Relaxed structures: Al0.5625Ga0.4375As/Al0.875Ga0.125As on GaAs(001)

Each layer is strained to the substrate's lattice, and an alloy is one quasirandom cell.

A superlattice of the two layers (Al34As48Ga14), relaxed in r2SCAN:
96
Lattice="7.9917 0 0 0 7.9917 0 0 0 34.0321" pbc="T T T"
Al 0.001 3.998 0.7
Ga 3.996 3.997 0.706
Al 0.001 7.99 0.705
Al 3.995 7.99 0.71
As 1.997 0.003 2.123
As 5.995 0 2.121
As 1.995 3.993 2.12
As 5.997 3.995 2.119
Al 2 2.001 3.54
Ga 5.993 2 3.542
Ga 1.999 5.99 3.538
Ga 5.992 5.99 3.54
As 0.002 1.997 4.957
As 3.995 1.995 4.959
As 0 5.996 4.957
As 3.996 5.997 4.958
Al 3.998 0 6.377
Al 7.99 0 6.377
Ga 3.997 3.997 6.371
Ga 7.99 3.998 6.371
As 1.999 0.001 7.791
As 5.993 0.001 7.792
As 1.998 3.995 7.792
As 5.994 3.993 7.793
Al 1.998 1.998 9.208
Al 5.994 1.997 9.213
Al 1.997 5.993 9.204
Ga 5.993 5.991 9.209
As 0.001 1.998 10.628
As 3.995 1.996 10.627
As 0.002 5.994 10.627
As 3.993 5.996 10.626
Al 3.997 -0.001 12.048
Al 0 3.998 12.04
Ga 3.997 3.998 12.047
Al 0 7.991 12.046
As 1.999 0.001 13.46
As 5.994 0 13.46
As 1.995 3.995 13.459
As 5.997 3.996 13.46
Al 1.999 1.999 14.877
Ga 5.992 1.999 14.881
Ga 1.999 5.992 14.878
Ga 5.992 5.992 14.88
As 0.003 1.999 16.296
As 3.993 1.995 16.297
As 0 5.993 16.298
As 3.996 5.997 16.299
Al 3.998 0.002 17.717
Al 7.991 0.001 17.711
Ga 3.997 3.996 17.712
Al 7.99 3.995 17.709
As 1.997 0 19.13
As 1.994 3.996 19.132
As 5.997 3.997 19.133
As 5.995 7.991 19.132
Al 5.992 1.997 20.549
Al 1.999 5.994 20.549
Al 1.999 1.998 20.55
Al 5.993 5.994 20.55
As 3.997 1.998 21.97
As 7.991 1.999 21.969
As 0 5.993 21.967
As 3.996 5.994 21.969
Al 0 3.997 23.388
Al 3.995 3.997 23.388
Al 0.001 7.99 23.388
Al 3.995 7.99 23.388
As 1.999 0 24.807
As 5.993 0.003 24.806
As 1.998 3.995 24.805
As 5.994 3.993 24.805
Al 1.997 1.999 26.226
Al 5.994 1.999 26.229
Al 1.996 5.992 26.222
Ga 5.993 5.993 26.227
As 0 1.997 27.644
As 3.995 1.995 27.642
As 0.003 5.994 27.646
As 3.992 5.997 27.644
Al 3.998 0.001 29.066
Al 7.99 0.001 29.063
Ga 3.997 3.996 29.063
Al 7.99 3.995 29.059
As 5.993 0 30.483
As 1.994 3.997 30.482
As 5.997 3.995 30.483
As 1.999 7.99 30.482
Al 1.999 1.998 31.9
Al 5.992 1.999 31.901
Al 1.999 5.993 31.9
Al 5.992 5.993 31.899
As 0 1.998 33.318
As 3.996 1.994 33.319
As 3.997 5.997 33.317
As 7.991 5.994 33.316
